Relaxed point defects in Ag2ZnSnSeS3 (Cm)

Each is one defect in a periodic cell, named by the atoms that it adds and removes. Nearby atoms may have rearranged, and its site needn't be the most stable one. Unless it was free, the lattice is the bulk crystal's, which may come from another functional.

Ag in place of one Sn atom (Ag13S18Se6Sn5Zn6, charge -3), relaxed in r2SCAN:
48
Lattice="7.9177 -3.8906 6.1365 -7.9126 3.8906 6.1708 -7.9151 -7.7813 0.0172" pbc="T T T"
S -6.008 -5.907 1.631
S -2.052 -1.938 1.593
Zn -1.959 -3.943 2.88
Sn -5.969 -3.921 3.023
Sn -2.041 0.025 3.015
Zn -5.846 -7.803 3.069
S -4.092 -7.79 4.439
S -7.987 -3.893 4.389
S -0.093 -3.865 4.362
S -4.074 0.004 4.355
Se -7.9 -7.771 4.489
Se 0.066 -7.773 4.528
Se -11.863 -3.897 4.538
Se -3.902 -3.883 4.499
Se 3.994 -3.902 4.481
Se -7.863 -0.008 4.513
Ag -0.046 -9.795 6.117
Ag 3.886 -6.008 6.125
Ag -0.053 -5.755 6.111
Ag -0.075 -2.063 6.143
Ag -4.06 -9.524 6.163
Ag -4.049 -6.044 6.155
Ag -7.995 -5.702 6.208
Ag -8.002 -2.106 6.206
Ag -4.019 -1.79 6.154
Ag -11.917 -1.744 6.23
Ag -4 1.74 6.205
Ag -7.991 2.097 6.177
S -2.039 -9.681 7.734
S -9.945 -5.978 7.678
S -2.015 -5.883 7.738
S -9.938 -1.809 7.682
S -5.969 -5.769 7.789
S 1.933 -5.807 7.752
S -5.958 -1.978 7.767
S -2.023 -1.959 7.752
S 1.906 -1.976 7.761
S -6.011 1.979 7.766
Zn -1.979 0.049 9.034
Zn -1.98 -7.784 9.129
Ag -9.974 -3.897 9.11
Zn 1.97 -3.895 9.111
Sn -6.008 -7.752 9.185
Zn -6.019 -3.87 9.236
Sn -2.023 -3.921 9.173
Sn -5.991 0 9.181
S -4.03 -3.905 10.506
S -0.108 -0.018 10.519

Ag in place of one Sn atom (Ag13S18Se6Sn5Zn6, charge -2, atomic moments summing to 0.8 μB), relaxed in r2SCAN:
48
Lattice="7.9177 -3.8906 6.1365 -7.9126 3.8906 6.1708 -7.9151 -7.7813 0.0172" pbc="T T T"
S -5.973 -5.896 1.615
S -2.037 -1.949 1.589
Zn -1.97 -3.941 2.894
Sn -5.973 -3.91 3.027
Sn -2.032 0.016 3.008
Zn -5.832 -7.787 3.054
S -4.066 -7.786 4.448
S -7.992 -3.889 4.388
S -0.097 -3.878 4.362
S -4.06 -0.004 4.357
Se -7.875 -7.78 4.488
Se 0.017 -7.781 4.524
Se -11.859 -3.898 4.533
Se -3.913 -3.889 4.501
Se 3.994 -3.892 4.48
Se -7.884 -0.001 4.503
Ag -0.02 -9.789 6.141
Ag 3.904 -5.993 6.128
Ag -0.041 -5.763 6.127
Ag -0.085 -2.073 6.143
Ag -4.048 -9.523 6.176
Ag -4.071 -6.052 6.176
Ag -8.01 -5.719 6.194
Ag -8.013 -2.091 6.207
Ag -4.027 -1.802 6.162
Ag -11.892 -1.742 6.209
Ag -3.984 1.742 6.205
Ag -7.97 2.099 6.188
S -2.026 -9.686 7.733
S -9.934 -5.964 7.695
S -2.029 -5.878 7.732
S 1.936 -5.806 7.74
S 1.91 -1.977 7.749
S -2.03 -1.947 7.747
S -9.946 -1.826 7.696
S -5.999 -5.776 7.778
S -5.982 -1.977 7.759
S -5.982 1.982 7.764
Zn -1.982 -7.782 9.125
Ag -9.991 -3.896 9.115
Zn 1.97 -3.894 9.111
Zn -1.971 0.045 9.053
Sn -6.008 -7.763 9.187
Zn -6.04 -3.877 9.214
Sn -2.045 -3.913 9.163
Sn -5.991 0 9.185
S -4.06 -3.892 10.504
S -0.101 -0.013 10.526

Zn in place of one S atom (Ag12S17Se6Sn6Zn7, charge +2), loosely relaxed in r2SCAN:
48
Lattice="7.9177 -3.8906 6.1365 -7.9126 3.8906 6.1708 -7.9151 -7.7813 0.0172" pbc="T T T"
S -1.973 -2.076 1.517
Sn -5.799 -4.005 2.635
Sn -2.119 -0.212 3.001
Zn -7.805 -5.669 3.125
Zn -1.998 -3.867 3.054
Zn -5.813 -8.466 3.323
S -7.975 -3.648 4.296
Se 4.054 -3.906 4.438
S -0.061 -3.812 4.361
S -4.054 -0.014 4.396
Se -7.851 -7.712 4.463
S -4.006 -7.745 4.456
Se 0.039 -7.714 4.532
Se -3.965 -3.728 4.459
Se -7.888 -0.058 4.473
Se -11.9 -3.991 4.555
Ag -0.673 -9.894 5.775
Ag -11.346 -1.801 5.796
Ag -4.121 -5.77 6.058
Ag -7.923 2.006 6.126
Ag -3.826 -9.631 6.156
Ag 3.901 -5.958 6.157
Ag -0.089 -5.578 6.191
Ag -7.965 -5.285 6.181
Ag -4.105 -1.753 6.244
Ag -3.927 1.688 6.227
Ag -8.213 -2.013 6.304
Ag 0.109 -2.379 6.355
S -1.99 -1.88 7.63
S -9.868 -5.858 7.748
S -6.005 -5.788 7.718
S -2.121 -5.804 7.678
S 1.946 -5.692 7.673
S -6.083 -2.071 7.732
S 2.124 -1.955 7.725
S -5.956 1.816 7.726
S -1.825 -9.732 7.914
S -10.141 -1.892 7.886
Sn -5.991 -7.751 9.13
Zn -5.939 -3.952 9.133
Zn 1.992 -3.875 9.105
Sn -2.019 -3.82 9.097
Zn -1.933 -0.027 9.052
Zn -2.084 -7.485 9.241
Sn -9.931 -3.922 9.201
Sn -5.966 -0.157 9.187
S -4.028 -3.799 10.481
S -0.079 -0.115 10.471

Zn in place of one S atom (Ag12S17Se6Sn6Zn7, charge -2), loosely relaxed in r2SCAN:
48
Lattice="7.9177 -3.8906 6.1365 -7.9126 3.8906 6.1708 -7.9151 -7.7813 0.0172" pbc="T T T"
Zn -6.078 -5.976 1.057
S -2.043 -1.938 1.713
Zn -5.938 -7.774 2.665
Sn -6.055 -3.905 2.868
Sn 1.799 -4.024 3.081
Zn -2.142 -3.845 3.112
Sn -2.036 0.029 3.143
Sn -1.872 -7.677 3.339
S -4.232 -7.779 4.281
Se 3.954 -3.888 4.443
S -8.063 -3.713 4.437
Se -7.791 -7.644 4.463
S -0.198 -4.023 4.479
Se -11.928 -3.943 4.532
Se -7.817 -0.033 4.53
S -4.029 0.03 4.52
Se -4.074 -3.735 4.602
Se 1.071 -8.28 5.376
Ag -11.659 -1.736 5.89
Ag -0.633 -10.199 6.016
Ag -4.09 -5.974 6.022
Ag 0.035 -2.001 6.004
Ag -4.046 -9.493 6.097
Ag 0.023 -5.944 6.126
Ag 3.908 -5.903 6.208
Ag -8.091 -5.518 6.192
Ag -8.087 2.051 6.173
Ag -4.081 1.787 6.331
Ag -8.347 -2.094 6.362
Ag -4.267 -1.798 6.386
S -2 -1.88 7.57
S -2.055 -5.891 7.66
S 1.925 -1.935 7.742
S -2.134 -9.664 7.844
S -9.996 -5.759 7.809
S -6.001 -5.755 7.769
S 1.97 -5.579 7.79
S -6.133 1.779 7.779
S -6.228 -2.176 7.916
S -10.289 -1.796 7.892
Sn -1.818 -3.85 9
Zn -2.086 0.043 8.95
Sn -6.052 -7.735 9.149
Zn -1.976 -7.683 9.189
Zn 2.07 -3.801 9.191
Zn -5.796 -4.04 9.343
S -3.744 -3.707 10.415
S -0.218 -0.164 10.383

Zn in place of one S atom (Ag12S17Se6Sn6Zn7, charge -4), relaxed in r2SCAN:
48
Lattice="7.9177 -3.8906 6.1365 -7.9126 3.8906 6.1708 -7.9151 -7.7813 0.0172" pbc="T T T"
S -5.943 -5.799 1.508
S -2.148 -2.079 1.613
Sn -6.079 -3.816 2.908
Zn -2.148 -4.003 2.979
Zn -6.045 -7.514 3.114
Sn -2.053 -7.799 3.15
Sn -2.093 -0.233 3.193
Sn 1.876 -4.364 3.451
Zn -4.39 -9.022 4.036
S -8.111 -3.781 4.213
Se 0.263 -7.742 4.409
Se -11.774 -3.982 4.543
Se -4.138 -4.041 4.538
S -0.465 -3.91 4.513
S -4.136 -0.056 4.492
Se -0.012 -0.099 4.608
Se -7.901 0.268 4.606
Se 4.572 -3.269 4.735
Ag -4.475 -6.678 5.099
Ag -11.717 -1.638 5.932
Ag -0.041 -9.804 6.02
Ag 3.821 -5.676 5.967
Ag -7.685 -5.581 5.996
Ag -8.131 -1.919 6.009
Ag -0.346 -5.8 6.25
Ag -0.066 -2.196 6.305
Ag -4.018 -1.834 6.326
Ag -4.012 1.694 6.403
Ag -7.793 2.142 6.526
Ag -3.748 -9.014 6.602
S -2.526 -6.763 7.027
S -9.669 -5.719 7.584
S -6.151 -2.105 7.588
S -5.814 -5.849 7.697
S 1.82 -5.668 7.691
S -9.974 -1.925 7.743
S 2.017 -2.007 7.765
S -2.024 -1.633 7.817
S -1.756 -10.035 7.914
S -5.844 1.926 8.149
Zn -2.067 -7.932 8.923
Sn -1.902 -3.964 8.858
Zn -5.801 -3.906 9.004
Zn -1.775 0.284 9.059
Sn -5.896 -7.759 9.163
Zn 1.887 -3.844 9.255
S -3.941 -3.645 10.428
S 0.073 -0.054 10.534

Zn in place of one S atom (Ag12S17Se6Sn6Zn7, charge -1, atomic moments summing to 0.6 μB), relaxed in r2SCAN:
48
Lattice="7.9177 -3.8906 6.1365 -7.9126 3.8906 6.1708 -7.9151 -7.7813 0.0172" pbc="T T T"
Zn -6.04 -5.82 1.145
S -2.025 -1.953 1.684
Zn -5.956 -7.829 2.838
Sn -6.04 -3.877 2.981
Sn 1.798 -3.99 3.071
Zn -2.142 -3.867 3.059
Sn -2.057 0.008 3.114
Sn -1.83 -7.702 3.31
S -4.177 -7.753 4.301
S -0.204 -4.061 4.45
Se 3.935 -3.897 4.441
S -8.074 -3.737 4.425
Se -7.831 -7.647 4.481
Se -11.944 -3.942 4.515
Se -7.815 -0.025 4.535
S -4.036 0.023 4.5
Se -4.047 -3.745 4.613
Se 1.113 -8.289 5.391
Ag -11.668 -1.746 5.876
Ag -0.609 -10.158 6.011
Ag 0.014 -2.062 5.981
Ag -4.066 -9.511 6.086
Ag -4.112 -5.975 6.06
Ag -8.061 2.098 6.144
Ag 0.002 -5.972 6.15
Ag 3.912 -5.925 6.212
Ag -8.083 -5.503 6.213
Ag -8.338 -2.062 6.339
Ag -4.062 1.792 6.291
Ag -4.262 -1.75 6.379
S -2 -1.888 7.561
S -2.056 -5.893 7.662
S 1.905 -1.953 7.729
S -2.144 -9.683 7.824
S -10.008 -5.77 7.799
S -6.015 -5.742 7.777
S 1.969 -5.642 7.817
S -6.114 1.843 7.764
S -6.225 -2.14 7.913
S -10.304 -1.841 7.866
Zn -2.106 0.029 8.939
Sn -1.813 -3.85 8.998
Sn -6.07 -7.747 9.131
Zn -1.997 -7.707 9.159
Zn 2.056 -3.809 9.182
Zn -5.771 -4.019 9.331
S -3.734 -3.703 10.416
S -0.233 -0.137 10.376

Zn in place of one S atom (Ag12S17Se6Sn6Zn7, charge -3, atomic moments summing to 0.7 μB), loosely relaxed in r2SCAN:
48
Lattice="7.9177 -3.8906 6.1365 -7.9126 3.8906 6.1708 -7.9151 -7.7813 0.0172" pbc="T T T"
S -5.923 -5.785 1.504
S -2.075 -2.063 1.641
Sn -6.09 -3.805 2.916
Zn -6.106 -7.529 3.023
Zn -2.162 -3.985 3.008
Sn -2.106 -7.75 3.056
Sn -2.034 -0.211 3.214
Sn 1.861 -4.417 3.508
Zn -4.354 -9.096 3.937
S -8.117 -3.769 4.228
Se 0.127 -7.758 4.4
Se -4.15 -4.053 4.548
S -0.472 -3.931 4.531
S -4.096 -0.09 4.491
Se -11.791 -3.975 4.552
Se -7.876 0.263 4.561
Se 0.062 -0.072 4.66
Se 4.586 -3.298 4.758
Ag -4.337 -6.707 5.023
Ag -11.729 -1.633 5.895
Ag -0.029 -9.815 6.045
Ag 3.89 -5.689 6.037
Ag -7.74 -5.524 6.041
Ag -8.11 -1.89 5.994
Ag -0.359 -5.791 6.304
Ag -0.054 -2.231 6.318
Ag -4.053 -1.83 6.363
Ag -4.061 1.706 6.366
Ag -3.685 -9.026 6.537
Ag -7.755 2.119 6.479
S -2.555 -6.756 7.048
S -9.728 -5.737 7.606
S -6.185 -2.1 7.618
S -5.827 -5.841 7.678
S 1.83 -5.676 7.678
S 2.065 -1.997 7.731
S -9.981 -1.884 7.714
S -2.014 -1.646 7.805
S -1.75 -10.003 7.938
S -5.835 1.946 8.194
Sn -1.971 -3.968 8.882
Zn -2.078 -7.909 8.959
Zn -5.884 -3.926 9.022
Sn -5.889 -7.756 9.138
Zn -1.751 0.245 9.086
Zn 1.932 -3.837 9.219
S -4.022 -3.612 10.448
S 0.101 -0.048 10.539

Zn in place of one Se atom (Ag12S18Se5Sn6Zn7, charge +2), loosely relaxed in r2SCAN:
48
Lattice="7.9177 -3.8906 6.1365 -7.9126 3.8906 6.1708 -7.9151 -7.7813 0.0172" pbc="T T T"
S -6.007 -5.865 1.576
S -2.106 -1.956 1.602
Zn -5.51 -7.765 2.729
Sn -5.95 -3.896 3.047
Zn -2.001 -3.862 2.964
Sn -2.068 -0.01 3.064
S -3.982 -7.75 4.396
S -8.009 -4.071 4.373
S -0.081 -3.722 4.362
S -4.083 -0.003 4.422
Se -3.905 -3.872 4.545
Se 4.023 -3.925 4.49
Se -7.872 0.008 4.549
Se 0.077 -7.797 4.554
Se -11.827 -3.873 4.58
Zn -7.817 -7.778 4.764
Ag -4.026 -9.611 6.104
Ag 3.824 -6.036 6.149
Ag -0.011 -5.598 6.071
Ag -7.994 -2.183 6.063
Ag -0.16 -9.95 6.224
Ag -3.856 -5.946 6.2
Ag -11.86 -1.759 6.24
Ag -4.084 -1.757 6.222
Ag -4.015 1.784 6.192
Ag -8.071 2.141 6.205
Ag -7.854 -5.573 6.299
Ag 0.036 -2.215 6.285
S -2.024 -1.921 7.721
S -6.027 2 7.747
S -2.107 -9.725 7.775
S -9.915 -5.873 7.75
S -1.911 -5.887 7.768
S -5.88 -5.817 7.757
S 1.91 -5.808 7.76
S -6.05 -1.97 7.767
S -9.866 -1.899 7.775
S 1.998 -1.949 7.76
Zn -2.023 -7.807 9.123
Zn -5.92 -3.876 9.148
Zn 1.969 -3.898 9.134
Zn -1.947 -0.016 9.111
Sn -5.966 -7.764 9.242
Sn -9.853 -3.88 9.188
Sn -2.006 -3.903 9.178
Sn -5.949 0.008 9.181
S -4.024 -3.912 10.531
S -0.087 0.009 10.526

Zn in place of one Se atom (Ag12S18Se5Sn6Zn7, charge +1, atomic moments summing to 0.7 μB), relaxed in r2SCAN:
48
Lattice="7.9177 -3.8906 6.1365 -7.9126 3.8906 6.1708 -7.9151 -7.7813 0.0172" pbc="T T T"
S -6.008 -5.891 1.6
S -2.125 -1.937 1.596
Zn -5.608 -7.773 2.854
Zn -2.027 -3.83 2.935
Sn -5.97 -3.909 3.044
Sn -1.966 0 3.141
S -0.102 -3.722 4.347
S -3.931 -7.779 4.385
S -8.013 -4.058 4.383
S -4.084 0.003 4.409
Se 0.106 -7.795 4.534
Se -3.922 -3.881 4.536
Se 4.003 -3.923 4.484
Se -7.871 0.022 4.543
Se -11.832 -3.87 4.577
Zn -7.568 -7.793 4.751
Ag -4.009 -9.61 6.124
Ag -0.057 -5.596 6.055
Ag -7.998 -2.161 6.065
Ag -0.162 -9.927 6.209
Ag -3.884 -5.976 6.171
Ag 3.804 -6.027 6.165
Ag -11.887 -1.762 6.233
Ag -4.098 -1.749 6.192
Ag -4.037 1.779 6.18
Ag -8.087 2.146 6.214
Ag -7.856 -5.596 6.295
Ag 0.021 -2.201 6.28
S -9.92 -5.881 7.74
S -2.04 -1.916 7.716
S -2.095 -9.715 7.776
S -1.938 -5.88 7.77
S -5.873 -5.82 7.768
S 1.869 -5.824 7.762
S -6.049 -1.967 7.766
S 1.997 -1.972 7.769
S -9.88 -1.895 7.773
S -6.028 2.016 7.76
Zn -2.019 -7.816 9.113
Zn -5.89 -3.876 9.136
Zn 1.994 -3.92 9.144
Zn -1.959 -0.017 9.11
Sn -5.966 -7.781 9.229
Sn -9.828 -3.885 9.174
Sn -2.003 -3.894 9.176
Sn -5.969 0.017 9.176
S -4.017 -3.897 10.533
S -0.089 0.009 10.521

Zn in place of one Ag atom (Ag11S18Se6Sn6Zn7, charge +1), relaxed in r2SCAN:
48
Lattice="7.9177 -3.8906 6.1365 -7.9126 3.8906 6.1708 -7.9151 -7.7813 0.0172" pbc="T T T"
S -6.089 -5.88 1.467
S -2.023 -2.015 1.562
Zn -5.974 -7.819 2.919
Sn -6.028 -3.869 2.966
Zn -2.005 -3.908 2.968
Sn -1.998 -0.027 2.955
S -8.023 -3.901 4.339
S -4.002 0.007 4.324
S -4.107 -7.75 4.353
S -0.107 -3.888 4.354
Se -7.876 -7.775 4.489
Se -11.778 -3.949 4.497
Se -3.982 -3.901 4.468
Se 3.959 -3.857 4.535
Se -7.867 -0.039 4.509
Se 0.01 -7.809 4.599
Zn -0.043 -9.779 6.116
Ag 3.907 -5.992 6.123
Ag -4.075 -9.512 6.192
Ag -4.08 -5.969 6.17
Ag -7.983 -5.671 6.156
Ag -0.068 -5.617 6.177
Ag -7.969 -2.136 6.184
Ag -0.086 -2.101 6.151
Ag -11.911 -1.879 6.186
Ag -3.999 -1.783 6.158
Ag -3.972 1.739 6.177
Ag -7.97 2.022 6.154
S -1.922 -9.709 7.588
S -2.06 -5.842 7.711
S 1.94 -5.775 7.704
S -5.968 1.944 7.717
S -9.909 -5.895 7.803
S -6.024 -5.792 7.795
S -9.933 -1.954 7.786
S -5.978 -2.009 7.78
S -2.016 -1.875 7.798
S 1.891 -1.927 7.776
Zn -1.952 -7.765 9.04
Zn 1.993 -3.875 9.107
Sn -5.973 -7.749 9.234
Sn -9.983 -3.921 9.214
Zn -5.902 -3.903 9.176
Sn -2.026 -3.889 9.177
Sn -5.994 -0.01 9.179
Zn -1.995 0.014 9.211
S -4.025 -3.93 10.564
S -7.986 -7.681 10.707

Zn in place of one Sn atom (Ag12S18Se6Sn5Zn7, charge -2), relaxed in r2SCAN:
48
Lattice="7.9177 -3.8906 6.1365 -7.9126 3.8906 6.1708 -7.9151 -7.7813 0.0172" pbc="T T T"
S -6.015 -5.883 1.599
S -2.043 -1.981 1.604
Zn -1.973 -3.974 2.925
Zn -5.845 -7.786 3.029
Sn -5.987 -3.909 3.018
Sn -2.026 0.007 3.011
S -3.98 -7.782 4.314
Se -0.055 -7.78 4.418
S -8 -3.891 4.387
S -0.09 -3.869 4.373
S -4.053 0.026 4.367
Se -7.88 -7.749 4.505
Se -11.851 -3.899 4.533
Se -3.928 -3.881 4.508
Se 3.987 -3.901 4.493
Se -7.888 -0.035 4.513
Ag -0.064 -9.77 6.089
Ag -4.03 -9.481 6.113
Ag -4.026 -6.081 6.115
Ag 3.887 -6.012 6.135
Ag -0.068 -5.791 6.087
Ag -8.033 -5.667 6.236
Ag -8.053 -2.128 6.236
Ag -0.066 -2.061 6.151
Ag -11.87 -1.788 6.247
Ag -4.021 -1.777 6.157
Ag -3.94 1.778 6.233
Ag -7.99 2.074 6.17
S -2.036 -9.694 7.732
S -2.023 -5.871 7.733
S 1.917 -5.804 7.737
S 1.94 -1.978 7.736
S -9.939 -5.822 7.819
S -5.955 -5.792 7.757
S -9.95 -1.961 7.819
S -5.972 -1.976 7.759
S -2.024 -1.916 7.759
S -6 1.976 7.755
Zn -1.981 -7.783 9.121
Zn 1.973 -3.891 9.111
Zn -1.976 0.08 9.077
Sn -5.994 -7.766 9.175
Zn -9.973 -3.891 9.159
Zn -6.033 -3.888 9.2
Sn -2.045 -3.902 9.167
Sn -5.994 0.001 9.18
S -4.054 -3.923 10.521
S -0.087 -0.021 10.522

Zn in place of one Sn atom (Ag12S18Se6Sn5Zn7, charge -1, atomic moments summing to 0.8 μB), relaxed in r2SCAN:
48
Lattice="7.9177 -3.8906 6.1365 -7.9126 3.8906 6.1708 -7.9151 -7.7813 0.0172" pbc="T T T"
S -5.989 -5.88 1.585
S -2.029 -1.987 1.599
Zn -1.974 -3.966 2.94
Zn -5.847 -7.778 3.019
Sn -5.986 -3.9 3.017
Sn -2.027 0.004 3.006
S -3.98 -7.784 4.315
Se -0.065 -7.781 4.415
S -8 -3.893 4.388
S -0.091 -3.878 4.38
S -4.05 0.019 4.371
Se -7.872 -7.753 4.499
Se -11.853 -3.894 4.528
Se -3.931 -3.893 4.514
Se 3.982 -3.892 4.494
Se -7.895 -0.031 4.509
Ag -0.045 -9.754 6.106
Ag -4.016 -9.481 6.12
Ag -4.06 -6.098 6.125
Ag 3.9 -6.003 6.142
Ag -0.06 -5.801 6.101
Ag -8.045 -5.684 6.236
Ag -8.054 -2.125 6.24
Ag -0.069 -2.06 6.156
Ag -11.855 -1.783 6.244
Ag -4.023 -1.787 6.165
Ag -3.938 1.783 6.231
Ag -7.966 2.07 6.178
S -2.027 -9.693 7.725
S -2.038 -5.873 7.72
S -5.979 -5.789 7.748
S 1.921 -5.802 7.728
S -5.988 -1.979 7.75
S 1.941 -1.977 7.728
S -5.979 1.978 7.747
S -9.94 -5.823 7.817
S -9.95 -1.958 7.82
S -2.03 -1.908 7.754
Zn -1.982 -7.78 9.118
Zn 1.974 -3.889 9.11
Zn -1.978 0.074 9.091
Sn -6.001 -7.773 9.175
Zn -9.978 -3.892 9.157
Zn -6.034 -3.888 9.197
Sn -2.053 -3.902 9.157
Sn -5.999 -0.001 9.183
S -4.06 -3.914 10.523
S -0.09 -0.013 10.533

Sn in place of one S atom (Ag12S17Se6Sn7Zn6, charge -2), loosely relaxed in r2SCAN:
48
Lattice="7.9177 -3.8906 6.1365 -7.9126 3.8906 6.1708 -7.9151 -7.7813 0.0172" pbc="T T T"
Sn -5.96 -6.053 1.039
S -2.054 -1.904 1.663
Sn -5.961 -3.998 2.882
Zn -6.069 -7.782 2.965
Sn -2.058 -7.699 3.044
Zn -1.994 -3.797 3.054
Sn -2.073 0.015 3.161
S -4.186 -7.783 4.394
S -0.085 -3.936 4.432
Se 4.051 -3.935 4.436
S -7.947 -3.828 4.417
Se -11.769 -3.896 4.536
Se -3.941 -3.802 4.534
S -4.126 0.025 4.46
Se -7.92 0.071 4.481
Se 0.003 -0.034 4.618
Se 0.039 -7.977 4.667
Ag -0.512 -10.166 6.035
Ag -11.575 -1.636 6.013
Ag -3.758 -9.589 6.052
Ag -4.011 -5.949 6.103
Ag -8.069 -2.027 6.116
Ag 3.843 -5.942 6.22
Ag -0.013 -5.786 6.163
Ag -7.956 -5.625 6.186
Ag 0.11 -2.164 6.219
Ag -4.175 -1.796 6.249
Ag -4.076 1.82 6.242
Ag -8.006 2.118 6.236
S -2.012 -1.924 7.596
S -9.949 -5.866 7.728
S -2.032 -5.877 7.735
S 2.095 -1.96 7.708
S -5.954 -5.775 7.767
S 1.915 -5.693 7.801
S -6.103 -2.081 7.808
S -9.888 -1.718 7.784
S -6.039 1.871 7.82
S -2.05 -9.677 7.881
Zn -1.988 -0.016 8.972
Sn -2.023 -3.848 9.079
Zn 1.972 -3.821 9.124
Sn -5.922 -7.772 9.165
Zn -1.888 -7.711 9.193
Zn -5.996 -3.957 9.237
Sn -6.006 -0.099 9.209
S -0.124 -0.155 10.381
S -4 -3.762 10.456

Sn in place of one S atom (Ag12S17Se6Sn7Zn6, charge -1, atomic moments summing to 0.6 μB), loosely relaxed in r2SCAN:
48
Lattice="7.9177 -3.8906 6.1365 -7.9126 3.8906 6.1708 -7.9151 -7.7813 0.0172" pbc="T T T"
Sn -5.992 -6.066 1.107
S -2.045 -1.945 1.657
Sn -6.007 -3.976 2.916
Zn -5.943 -7.803 3.006
Sn -2.063 -7.733 3.033
Zn -2.032 -3.822 3.082
Sn -2.013 -0.006 3.129
S -4.043 -7.847 4.434
S -0.104 -3.943 4.419
Se 4.013 -3.914 4.447
S -7.981 -3.762 4.447
S -4.057 0.035 4.434
Se -0.009 -7.852 4.525
Se -11.821 -3.976 4.483
Se -7.906 0.068 4.509
Se -3.972 -3.786 4.559
Se 0.048 -0.052 4.602
Ag -0.457 -10.073 5.931
Ag -11.616 -1.763 5.914
Ag -4.008 -5.942 6.085
Ag -7.962 -5.625 6.119
Ag -3.757 -9.634 6.18
Ag 3.838 -5.935 6.216
Ag -0.008 -5.749 6.199
Ag 0.06 -2.174 6.22
Ag -8.147 -1.984 6.211
Ag -4.155 -1.749 6.243
Ag -4.061 1.771 6.261
Ag -7.987 2.134 6.252
S -2.026 -1.897 7.622
S -2.047 -5.865 7.744
S -9.924 -5.81 7.746
S -5.968 -5.795 7.732
S 2.066 -1.964 7.704
S 1.923 -5.684 7.81
S -6.106 -2.054 7.775
S -10.041 -1.818 7.838
S -6.014 1.882 7.834
S -1.932 -9.692 7.875
Zn -2.015 0.002 9.004
Sn -5.954 -7.773 9.131
Sn -2.01 -3.836 9.096
Zn 1.992 -3.82 9.145
Zn -1.897 -7.707 9.188
Zn -5.957 -3.944 9.16
Sn -6.024 -0.093 9.206
S -0.115 -0.161 10.368
S -4.007 -3.768 10.463

Sn in place of one Se atom (Ag12S18Se5Sn7Zn6, charge -1, atomic moments summing to 0.6 μB), loosely relaxed in r2SCAN:
48
Lattice="7.9177 -3.8906 6.1365 -7.9126 3.8906 6.1708 -7.9151 -7.7813 0.0172" pbc="T T T"
S -5.882 -5.866 1.438
S -2.155 -1.967 1.482
Zn -5.953 -7.769 2.84
Zn -2.003 -3.796 2.908
Sn -5.98 -3.951 2.953
Sn -1.983 -0.021 3.03
Sn -1.973 -7.729 3.071
S -4.032 -7.695 4.295
S -8.011 -4.277 4.319
S -0.109 -3.499 4.313
S -4.117 -0.08 4.296
Se -11.759 -3.897 4.533
Se -3.913 -3.912 4.466
Se 3.918 -3.876 4.493
Se 0.083 -7.698 4.57
Se -7.915 -0.08 4.561
Sn -7.689 -7.781 4.745
Ag -0.163 -5.397 5.958
Ag -7.946 -2.382 5.97
Ag -3.913 1.691 6.034
Ag -4.104 -9.476 6.051
Ag 3.702 -5.955 6.144
Ag -4.092 -1.811 6.127
Ag -0.088 -9.853 6.196
Ag -3.937 -6.004 6.178
Ag -11.689 -1.824 6.215
Ag -8.004 2.063 6.219
Ag -0.113 -2.074 6.444
Ag -7.965 -5.681 6.454
S -2.14 -9.731 7.641
S -5.887 1.98 7.602
S 1.759 -5.821 7.709
S -6.048 -2 7.726
S -1.958 -5.885 7.76
S -5.878 -5.789 7.839
S 1.985 -1.983 7.809
S -9.754 -1.883 7.787
S -2.164 -1.934 7.841
S -10.007 -5.844 7.858
Zn -1.988 -7.885 9.037
Zn 1.921 -3.952 9.117
Sn -6.009 0.049 9.091
Sn -2.07 -3.935 9.226
Zn -5.923 -3.844 9.169
Zn -2.01 0.004 9.196
Sn -5.968 -7.787 9.257
S -4.068 -3.915 10.589
S -0.105 -0.005 10.56

Sn in place of one Ag atom (Ag11S18Se6Sn7Zn6, charge +3), loosely relaxed in r2SCAN:
48
Lattice="7.9177 -3.8906 6.1365 -7.9126 3.8906 6.1708 -7.9151 -7.7813 0.0172" pbc="T T T"
S -6.028 -5.881 1.487
S -2.047 -2.044 1.553
Zn -5.991 -7.935 2.973
Zn -2.021 -3.922 2.963
Sn -6.012 -3.764 3.031
Sn -2.004 -0.138 3.021
S -8.02 -3.904 4.346
S -0.117 -3.928 4.331
S -4.009 0.008 4.342
S -4.132 -7.704 4.365
Se -7.878 -7.788 4.512
Se -11.756 -4.005 4.508
Se -3.963 -3.899 4.491
Se 3.941 -3.859 4.544
Se -7.85 -0.042 4.503
Se -0.004 -7.635 4.568
Sn -0.048 -9.739 6.086
Ag -4.147 -9.498 6.144
Ag 3.908 -5.996 6.099
Ag -7.991 -5.672 6.13
Ag -0.093 -2.154 6.117
Ag -11.863 -1.913 6.137
Ag -4.117 -5.936 6.197
Ag -7.964 -2.126 6.171
Ag -3.971 -1.775 6.173
Ag -3.941 1.688 6.217
Ag -7.984 1.93 6.206
Ag -0.056 -5.464 6.28
S -1.996 -9.713 7.612
S -2.085 -5.812 7.706
S 1.973 -5.749 7.696
S -5.955 1.918 7.711
S -9.876 -5.9 7.807
S -6.064 -5.787 7.797
S -5.976 -2.013 7.753
S -9.934 -1.946 7.759
S -1.99 -1.872 7.791
S 1.879 -1.941 7.755
Zn -1.944 -7.653 9.087
Sn -10.079 -3.912 9.15
Zn -5.779 -3.889 9.103
Zn 2.003 -3.864 9.11
Sn -5.888 -7.758 9.176
Sn -2.012 -3.869 9.186
Sn -5.997 -0.033 9.173
Zn -2.1 0.002 9.165
S -4.008 -3.933 10.572
S -0.06 -0.003 10.693
